Relaxed structures from a DFT study of tBuNH2 adsorbed on α-quartz SiO2(0001) with 9.7 geminal silanols per nm²

They can include metastable forms and reference structures, such as a clean host or a free molecule. Learned potentials proposed many of the starting structures, and made any amorphous part.

A slab (C4H39NO84Si35), relaxed in r2SCAN+rVV10 with the first 56 atoms held:
163
Lattice="12.8783 0 0 -6.4392 11.153 0 0 0 30" pbc="T T F"
O 4.898 0.035 5
H 0.004 0.703 5.009
O 0.299 1.628 5
H 8.283 2.296 5.009
O 8.578 3.221 5
H 3.683 3.89 5.009
O 3.978 4.815 5
H -0.916 5.483 5.009
O -0.621 6.408 5
H 7.363 7.076 5.009
O 7.658 8.001 5
H 2.764 8.669 5.009
O 3.058 9.595 5
H -1.836 10.263 5.009
H 6.634 0.006 5.192
H 2.035 1.599 5.192
H 10.314 3.192 5.192
H 5.714 4.786 5.192
H 1.115 6.379 5.192
H -3.485 7.972 5.192
H 4.794 9.565 5.192
O 7.541 0.274 5.441
O 2.942 1.867 5.441
O -1.658 3.46 5.441
O 6.621 5.053 5.441
O 2.022 6.647 5.441
O -2.578 8.24 5.441
O 5.701 9.833 5.441
Si 4.106 0.968 6.098
Si -0.493 2.562 6.098
Si 7.786 4.155 6.098
Si 3.187 5.748 6.098
Si -1.413 7.341 6.098
Si 6.866 8.935 6.098
Si 2.267 10.528 6.098
O 9.677 0.513 6.697
O 5.077 2.107 6.697
O 0.478 3.7 6.697
O 8.757 5.293 6.697
O 4.157 6.887 6.697
O -0.442 8.48 6.697
O -5.042 10.073 6.697
O -0.869 1.538 7.291
O 7.41 3.131 7.291
O 2.81 4.724 7.291
O -1.789 6.317 7.291
O 6.49 7.911 7.291
O 1.891 9.504 7.291
O -2.709 11.097 7.291
Si 10.744 0.739 7.89
Si 6.144 2.333 7.89
Si 1.545 3.926 7.89
Si -3.054 5.519 7.89
Si 5.224 7.113 7.89
Si 0.625 8.706 7.89
Si -3.974 10.299 7.89
O 6.621 0.924 8.51
O 2.011 2.501 8.48
O 10.293 4.097 8.48
O 5.689 5.692 8.485
O 1.103 7.291 8.493
O -3.469 8.877 8.453
O 4.764 10.472 8.498
O 10.062 1.573 9.095
O 5.455 3.178 9.091
O 0.881 4.767 9.101
O 9.135 6.348 9.087
O 4.544 7.945 9.097
O -0.055 9.546 9.091
O -4.648 11.125 9.1
Si 1.746 1.471 9.695
Si 10.022 3.067 9.693
Si 5.422 4.67 9.706
Si 0.839 6.26 9.71
Si -3.78 7.852 9.659
Si 4.489 9.436 9.709
Si -0.089 11.032 9.714
O 7.63 8.103 10.268
O 4.892 0.084 10.383
O 0.288 1.667 10.364
O 8.574 3.269 10.379
O 3.992 4.903 10.421
O -0.623 6.465 10.372
O 3.035 9.622 10.387
O 7.484 0.091 10.849
O 2.891 1.718 10.81
O -1.708 3.31 10.804
O 6.58 4.907 10.809
O 1.973 6.506 10.84
O -2.669 8.066 10.811
O 5.622 9.673 10.841
Si 6.954 8.991 11.435
Si 4.183 1.031 11.484
Si -0.417 2.617 11.467
Si 7.869 4.222 11.479
Si 3.275 5.844 11.532
Si -1.359 7.402 11.466
Si 2.328 10.533 11.523
O -4.867 10.098 11.946
O 9.846 0.457 12.048
O 5.261 2.117 11.991
O 0.666 3.703 11.96
O 8.943 5.312 11.982
O -0.327 8.534 11.957
O 4.322 6.933 12.083
O 6.598 8.078 12.71
O 3.711 0.215 12.798
O -0.88 1.803 12.781
O 7.411 3.408 12.799
O 2.787 4.999 12.825
O -1.785 6.574 12.79
O 1.854 9.681 12.815
Si 10.782 0.871 13.305
Si 6.166 2.495 13.283
Si 1.546 4.066 13.271
Si -3.031 5.666 13.279
Si 5.309 7.306 13.328
Si 0.533 8.874 13.286
Si -3.987 10.459 13.258
O 6.905 1.265 14.024
O 2.289 2.824 13.996
O -2.289 4.413 13.988
O -3.25 9.213 13.986
O 5.981 6.024 14.066
H 0.693 6.679 14.08
O 1.015 7.6 14.142
O 5.12 10.827 14.055
H 0.556 0.012 14.237
H 6.492 0.383 14.159
H 1.883 1.947 14.159
H 4.269 3.201 14.242
H 10.185 3.538 14.162
H -0.376 4.699 14.242
H 5.577 5.138 14.157
H -3.65 8.338 14.159
H -1.317 9.684 14.239
O -0.365 9.887 14.215
H 4.818 9.877 14.166
O 1.516 0.2 14.255
H 8.897 1.598 14.277
O 9.852 1.787 14.3
O 5.222 3.397 14.273
O 0.573 4.928 14.268
H 7.969 6.359 14.282
O 8.924 6.552 14.298
O 4.587 8.322 14.34
H 3.953 8.013 15.171
H 2.926 10.261 15.639
H 2.183 7.516 15.85
H 1.331 9.759 16.231
N 3.09 7.696 16.28
C 2.355 9.995 16.531
H 3.39 6.846 16.749
H 5.021 9.479 16.837
H 2.325 10.868 17.183
C 2.999 8.816 17.254
C 4.419 9.163 17.69
H 1.143 8.127 18.142
H 4.906 8.3 18.154
H 4.404 9.973 18.42
C 2.152 8.405 18.457
H 2.598 7.552 18.975
H 2.07 9.226 19.171

A slab (C4H39NO84Si35), relaxed in r2SCAN+rVV10 with the first 56 atoms held:
163
Lattice="12.8783 0 0 -6.4392 11.153 0 0 0 30" pbc="T T F"
O 4.898 0.035 5
H 0.004 0.703 5.009
O 0.299 1.628 5
H 8.283 2.296 5.009
O 8.578 3.221 5
H 3.683 3.89 5.009
O 3.978 4.815 5
H -0.916 5.483 5.009
O -0.621 6.408 5
H 7.363 7.076 5.009
O 7.658 8.001 5
H 2.764 8.669 5.009
O 3.058 9.595 5
H -1.836 10.263 5.009
H 6.634 0.006 5.192
H 2.035 1.599 5.192
H 10.314 3.192 5.192
H 5.714 4.786 5.192
H 1.115 6.379 5.192
H -3.485 7.972 5.192
H 4.794 9.565 5.192
O 7.541 0.274 5.441
O 2.942 1.867 5.441
O -1.658 3.46 5.441
O 6.621 5.053 5.441
O 2.022 6.647 5.441
O -2.578 8.24 5.441
O 5.701 9.833 5.441
Si 4.106 0.968 6.098
Si -0.493 2.562 6.098
Si 7.786 4.155 6.098
Si 3.187 5.748 6.098
Si -1.413 7.341 6.098
Si 6.866 8.935 6.098
Si 2.267 10.528 6.098
O 9.677 0.513 6.697
O 5.077 2.107 6.697
O 0.478 3.7 6.697
O 8.757 5.293 6.697
O 4.157 6.887 6.697
O -0.442 8.48 6.697
O -5.042 10.073 6.697
O -0.869 1.538 7.291
O 7.41 3.131 7.291
O 2.81 4.724 7.291
O -1.789 6.317 7.291
O 6.49 7.911 7.291
O 1.891 9.504 7.291
O -2.709 11.097 7.291
Si 10.744 0.739 7.89
Si 6.144 2.333 7.89
Si 1.545 3.926 7.89
Si -3.054 5.519 7.89
Si 5.224 7.113 7.89
Si 0.625 8.706 7.89
Si -3.974 10.299 7.89
O 6.609 0.913 8.485
O 2.024 2.511 8.494
O 10.33 4.096 8.453
O 5.683 5.693 8.498
O 1.103 7.298 8.51
O -3.508 8.874 8.479
O 4.774 10.47 8.48
O 10.052 1.568 9.086
O 5.464 3.165 9.098
O 0.864 4.766 9.09
O 9.15 6.345 9.1
O 4.543 7.946 9.095
O -0.065 9.551 9.091
O -4.637 11.14 9.101
Si 1.759 1.48 9.71
Si 10.015 3.071 9.658
Si 5.408 4.656 9.709
Si 0.83 6.252 9.714
Si -3.774 7.844 9.695
Si 4.502 9.441 9.693
Si -0.097 11.043 9.707
O 8.546 3.324 10.266
O 4.913 0.126 10.424
O 0.295 1.685 10.37
O 3.954 4.842 10.386
O -0.628 6.457 10.381
O 7.646 8.04 10.362
O 3.054 9.642 10.378
O 7.5 0.128 10.809
O 2.892 1.725 10.841
O -1.754 3.283 10.811
O 6.54 4.894 10.841
O 1.964 6.465 10.85
O -2.63 8.091 10.81
O 5.65 9.684 10.804
Si 7.872 4.211 11.434
Si 4.194 1.065 11.534
Si -0.442 2.621 11.463
Si 3.247 5.752 11.523
Si -1.338 7.404 11.483
Si 6.942 8.989 11.465
Si 2.35 10.594 11.48
O 8.931 5.317 11.944
O 9.863 0.531 11.982
O 0.588 3.757 11.951
O 4.326 6.828 12.049
O -0.259 8.49 11.99
O -4.852 10.075 11.959
O 5.237 2.157 12.09
O 7.517 3.298 12.708
O 3.706 0.218 12.826
O -0.864 1.794 12.789
O 2.772 4.898 12.814
O -1.809 6.587 12.797
O 6.479 8.175 12.779
O 1.892 9.779 12.799
Si 10.768 0.886 13.279
Si 6.23 2.528 13.331
Si 1.449 4.092 13.281
Si -3.067 5.678 13.256
Si 5.264 7.242 13.305
Si 0.646 8.867 13.282
Si -3.974 10.438 13.271
O -2.331 4.433 13.984
O 1.385 7.636 14.022
O -3.232 9.195 13.996
O 5.071 10.786 13.988
O 6.903 1.243 14.064
H 1.604 1.895 14.074
O 1.932 2.814 14.13
O 6.043 6.047 14.054
H 6.498 0.358 14.157
H 10.148 3.558 14.157
H -0.4 4.9 14.237
O 0.553 5.103 14.213
H 5.744 5.097 14.169
H 7.914 6.383 14.236
H 0.971 6.754 14.157
H -3.637 8.319 14.159
H -1.251 9.573 14.242
H 4.667 9.911 14.162
H -5.898 11.068 14.241
O 1.49 0.146 14.267
H 8.889 1.579 14.282
O 9.845 1.772 14.298
O 5.514 3.543 14.348
O 8.875 6.571 14.254
H 3.379 7.97 14.278
O 4.335 8.159 14.3
O -0.297 9.768 14.274
H 4.867 3.242 15.174
H 3.893 5.509 15.642
H 3.085 2.76 15.817
H 2.268 5.031 16.167
N 3.984 2.934 16.267
C 3.283 5.245 16.507
H 4.268 2.08 16.739
H 5.925 4.672 16.905
C 3.877 4.05 17.245
H 3.242 6.113 17.167
C 5.286 4.366 17.735
H 1.978 3.386 18.054
H 5.739 3.494 18.213
C 2.977 3.646 18.41
H 5.259 5.175 18.466
H 3.389 2.785 18.942
H 2.879 4.466 19.124

A slab (C4H39NO84Si35), relaxed in r2SCAN+rVV10 with the first 56 atoms held:
163
Lattice="12.8783 0 0 -6.4392 11.153 0 0 0 30" pbc="T T F"
O 4.898 0.035 5
H 0.004 0.703 5.009
O 0.299 1.628 5
H 8.283 2.296 5.009
O 8.578 3.221 5
H 3.683 3.89 5.009
O 3.978 4.815 5
H -0.916 5.483 5.009
O -0.621 6.408 5
H 7.363 7.076 5.009
O 7.658 8.001 5
H 2.764 8.669 5.009
O 3.058 9.595 5
H -1.836 10.263 5.009
H 6.634 0.006 5.192
H 2.035 1.599 5.192
H 10.314 3.192 5.192
H 5.714 4.786 5.192
H 1.115 6.379 5.192
H -3.485 7.972 5.192
H 4.794 9.565 5.192
O 7.541 0.274 5.441
O 2.942 1.867 5.441
O -1.658 3.46 5.441
O 6.621 5.053 5.441
O 2.022 6.647 5.441
O -2.578 8.24 5.441
O 5.701 9.833 5.441
Si 4.106 0.968 6.098
Si -0.493 2.562 6.098
Si 7.786 4.155 6.098
Si 3.187 5.748 6.098
Si -1.413 7.341 6.098
Si 6.866 8.935 6.098
Si 2.267 10.528 6.098
O 9.677 0.513 6.697
O 5.077 2.107 6.697
O 0.478 3.7 6.697
O 8.757 5.293 6.697
O 4.157 6.887 6.697
O -0.442 8.48 6.697
O -5.042 10.073 6.697
O -0.869 1.538 7.291
O 7.41 3.131 7.291
O 2.81 4.724 7.291
O -1.789 6.317 7.291
O 6.49 7.911 7.291
O 1.891 9.504 7.291
O -2.709 11.097 7.291
Si 10.744 0.739 7.89
Si 6.144 2.333 7.89
Si 1.545 3.926 7.89
Si -3.054 5.519 7.89
Si 5.224 7.113 7.89
Si 0.625 8.706 7.89
Si -3.974 10.299 7.89
O 6.608 0.913 8.487
O 2.027 2.512 8.493
O 10.322 4.096 8.459
O 5.686 5.691 8.49
O 1.101 7.295 8.503
O -3.507 8.876 8.482
O 4.779 10.474 8.487
O 10.048 1.568 9.084
O 5.465 3.166 9.098
O 0.862 4.764 9.089
O 9.15 6.347 9.099
O 4.546 7.946 9.095
O -0.062 9.55 9.092
O -4.638 11.141 9.101
Si 1.761 1.482 9.709
Si 10.009 3.069 9.663
Si 5.409 4.659 9.703
Si 0.827 6.252 9.709
Si -3.773 7.844 9.697
Si 4.505 9.439 9.697
Si -0.094 11.042 9.709
O 8.543 3.317 10.28
O 4.917 0.121 10.43
O 0.301 1.695 10.372
O 3.954 4.85 10.375
O -0.631 6.46 10.375
O 7.647 8.04 10.364
O 3.054 9.64 10.374
O 7.506 0.128 10.809
O 2.896 1.723 10.839
O -1.758 3.279 10.814
O 6.541 4.904 10.833
O 1.962 6.471 10.841
O -2.631 8.09 10.815
O 5.648 9.674 10.816
Si 7.87 4.223 11.437
Si 4.195 1.063 11.536
Si -0.44 2.63 11.465
Si 3.247 5.762 11.51
Si -1.336 7.403 11.483
Si 6.94 8.978 11.476
Si 2.355 10.591 11.48
O 0.575 3.781 11.949
O 8.937 5.325 11.939
O 9.876 0.522 11.98
O 4.324 6.841 12.034
O -0.259 8.49 11.99
O -4.858 10.067 11.975
O 5.24 2.158 12.086
O 7.501 3.337 12.726
O 3.707 0.216 12.83
O -0.852 1.792 12.788
O 2.778 4.91 12.802
O -1.799 6.58 12.796
O 6.486 8.149 12.785
O 1.898 9.77 12.795
Si 10.783 0.879 13.275
Si 6.245 2.505 13.324
Si 1.464 4.091 13.269
Si -3.058 5.671 13.253
Si 5.256 7.229 13.302
Si 0.654 8.857 13.279
Si -3.966 10.426 13.278
O 6.969 1.203 13.977
O -2.327 4.42 13.974
O 6.021 6.013 14.037
O 1.395 7.622 14.01
O -3.208 9.185 13.991
O 5.089 10.778 13.983
H 6.544 0.337 14.135
H 1.598 1.903 14.068
O 1.986 2.796 14.059
H 10.149 3.547 14.15
O 0.584 5.082 14.238
H 5.685 5.098 14.216
H 7.931 6.37 14.246
H 0.985 6.741 14.16
H -3.614 8.31 14.161
H -1.239 9.561 14.242
H 4.679 9.907 14.162
O 1.511 0.118 14.299
H 8.898 1.559 14.261
O 9.853 1.758 14.293
H -0.369 4.885 14.264
O 8.888 6.564 14.257
H 3.38 7.963 14.28
O 4.336 8.149 14.3
O -0.284 9.754 14.281
H -5.878 11.046 14.274
O 5.514 3.444 14.409
H 4.855 2.99 15.105
H 3.621 1.432 15.732
N 3.936 2.322 16.111
H 3.1 2.9 16.141
H 6.459 1.64 16.649
H 5.415 0.237 16.915
C 5.715 1.208 17.32
H 5.683 3.947 17.277
C 4.512 2.135 17.463
H 3.139 0.556 18.037
C 4.951 3.509 17.958
H 4.098 4.188 18.029
H 6.181 1.036 18.291
C 3.477 1.527 18.407
H 2.605 2.179 18.499
H 5.402 3.431 18.948
H 3.896 1.383 19.405

A slab (C4H39NO84Si35), relaxed in r2SCAN+rVV10 with the first 56 atoms held:
163
Lattice="12.8783 0 0 -6.4392 11.153 0 0 0 30" pbc="T T F"
O 4.898 0.035 5
H 0.004 0.703 5.009
O 0.299 1.628 5
H 8.283 2.296 5.009
O 8.578 3.221 5
H 3.683 3.89 5.009
O 3.978 4.815 5
H -0.916 5.483 5.009
O -0.621 6.408 5
H 7.363 7.076 5.009
O 7.658 8.001 5
H 2.764 8.669 5.009
O 3.058 9.595 5
H -1.836 10.263 5.009
H 6.634 0.006 5.192
H 2.035 1.599 5.192
H 10.314 3.192 5.192
H 5.714 4.786 5.192
H 1.115 6.379 5.192
H -3.485 7.972 5.192
H 4.794 9.565 5.192
O 7.541 0.274 5.441
O 2.942 1.867 5.441
O -1.658 3.46 5.441
O 6.621 5.053 5.441
O 2.022 6.647 5.441
O -2.578 8.24 5.441
O 5.701 9.833 5.441
Si 4.106 0.968 6.098
Si -0.493 2.562 6.098
Si 7.786 4.155 6.098
Si 3.187 5.748 6.098
Si -1.413 7.341 6.098
Si 6.866 8.935 6.098
Si 2.267 10.528 6.098
O 9.677 0.513 6.697
O 5.077 2.107 6.697
O 0.478 3.7 6.697
O 8.757 5.293 6.697
O 4.157 6.887 6.697
O -0.442 8.48 6.697
O -5.042 10.073 6.697
O -0.869 1.538 7.291
O 7.41 3.131 7.291
O 2.81 4.724 7.291
O -1.789 6.317 7.291
O 6.49 7.911 7.291
O 1.891 9.504 7.291
O -2.709 11.097 7.291
Si 10.744 0.739 7.89
Si 6.144 2.333 7.89
Si 1.545 3.926 7.89
Si -3.054 5.519 7.89
Si 5.224 7.113 7.89
Si 0.625 8.706 7.89
Si -3.974 10.299 7.89
O 6.608 0.913 8.489
O 2.028 2.512 8.492
O 10.319 4.096 8.46
O 5.687 5.691 8.489
O 1.101 7.294 8.502
O -3.507 8.876 8.483
O 4.781 10.474 8.487
O 10.046 1.567 9.083
O 5.465 3.166 9.098
O 0.862 4.764 9.089
O 9.149 6.348 9.098
O 4.546 7.946 9.095
O -0.062 9.551 9.092
O -4.639 11.14 9.101
Si 1.761 1.482 9.709
Si 10.005 3.068 9.664
Si 5.409 4.659 9.702
Si 0.826 6.252 9.707
Si -3.773 7.844 9.697
Si 4.507 9.44 9.697
Si -0.093 11.042 9.711
O 8.539 3.313 10.283
O 4.919 0.123 10.433
O 0.3 1.697 10.37
O 3.953 4.851 10.372
O -0.633 6.459 10.371
O 7.648 8.041 10.365
O 3.054 9.64 10.372
O 7.507 0.126 10.811
O 2.896 1.722 10.839
O -1.763 3.276 10.815
O 6.54 4.904 10.834
O 1.96 6.473 10.84
O -2.632 8.089 10.816
O 5.648 9.673 10.818
Si 7.867 4.221 11.439
Si 4.193 1.063 11.539
Si -0.441 2.631 11.463
Si 3.247 5.763 11.507
Si -1.336 7.4 11.481
Si 6.941 8.977 11.478
Si 2.356 10.588 11.48
O 0.568 3.788 11.944
O 8.937 5.32 11.941
O 9.877 0.518 11.982
O 4.324 6.841 12.033
O -0.257 8.486 11.987
O -4.859 10.065 11.98
O 5.235 2.159 12.093
O 7.495 3.338 12.731
O 3.706 0.213 12.831
O -0.849 1.791 12.787
O 2.779 4.91 12.799
O -1.797 6.576 12.794
O 6.487 8.145 12.785
O 1.902 9.762 12.793
Si 10.787 0.877 13.274
Si 6.244 2.499 13.329
Si 1.467 4.085 13.261
Si -3.055 5.666 13.253
Si 5.257 7.225 13.301
Si 0.657 8.85 13.276
Si -3.963 10.421 13.281
O 6.976 1.193 13.966
O 2.003 2.778 14.022
O -2.323 4.415 13.973
O 6.021 6.008 14.034
O 1.397 7.612 14.005
O -3.202 9.178 13.989
O 5.092 10.776 13.983
H 6.549 0.327 14.125
H 1.587 1.899 14.054
H 10.152 3.543 14.15
O 0.59 5.063 14.246
H 5.685 5.095 14.22
H 7.935 6.365 14.247
H 0.986 6.733 14.159
H -3.608 8.304 14.161
H -1.234 9.556 14.241
H 4.682 9.905 14.161
O 1.514 0.107 14.31
H 8.902 1.557 14.259
O 9.856 1.756 14.293
H -0.364 4.87 14.267
O 8.892 6.559 14.258
H 3.382 7.96 14.28
O 4.338 8.144 14.301
O -0.279 9.746 14.279
H -5.875 11.035 14.283
O 5.519 3.431 14.425
H 4.854 3 15.123
H 3.421 1.601 15.689
N 3.892 2.382 16.14
H 3.16 3.074 16.28
H 6.266 1.202 16.491
H -1.458 11.149 16.665
C 5.471 0.847 17.148
C 4.469 1.959 17.438
H 5.95 3.537 17.365
H 2.848 0.604 17.931
C 5.173 3.171 18.039
H 5.922 0.488 18.074
H 4.464 3.984 18.219
C 3.37 1.455 18.373
H 2.637 2.242 18.569
H 5.635 2.91 18.992
H 3.788 1.137 19.33
